Relaxed structures: Cu5Sn4 with Co on 3 of 15 Cu sites

The cell and atoms relaxed within their starting symmetry. The learned potential PET-MAD chose the sites of any additives.

The crystal (Co3Cu12Sn12), relaxed in r2SCAN:
{"group": "C2", "cell": {"a": 12.519, "b": 7.208, "c": 10.175, "beta": 90.46}, "sites": [["Co", "2a", 0, 0.679, 0], ["Co", "4c", 0.1718, 0.8565, 0.7478], ["Cu", "4c", 0.0032, 0.0169, 0.6232], ["Cu", "4c", 0.0036, 0.0085, 0.8739], ["Cu", "4c", 0.1653, 0.5194, 0.1261], ["Cu", "4c", 0.1664, 0.5213, 0.3759], ["Cu", "4c", 0.1671, 0.5279, 0.8746], ["Cu", "4c", 0.168, 0.5251, 0.6234], ["Sn", "2a", 0, 0.3315, 0], ["Sn", "2b", 0, 0.3533, 0.5], ["Sn", "4c", 0.0033, 0.6766, 0.2564], ["Sn", "4c", 0.1556, 0.1786, 0.2494], ["Sn", "4c", 0.1652, 0.2047, 0.7519], ["Sn", "4c", 0.1684, 0.856, 0.4932], ["Sn", "4c", 0.1737, 0.8603, 0.006]]}
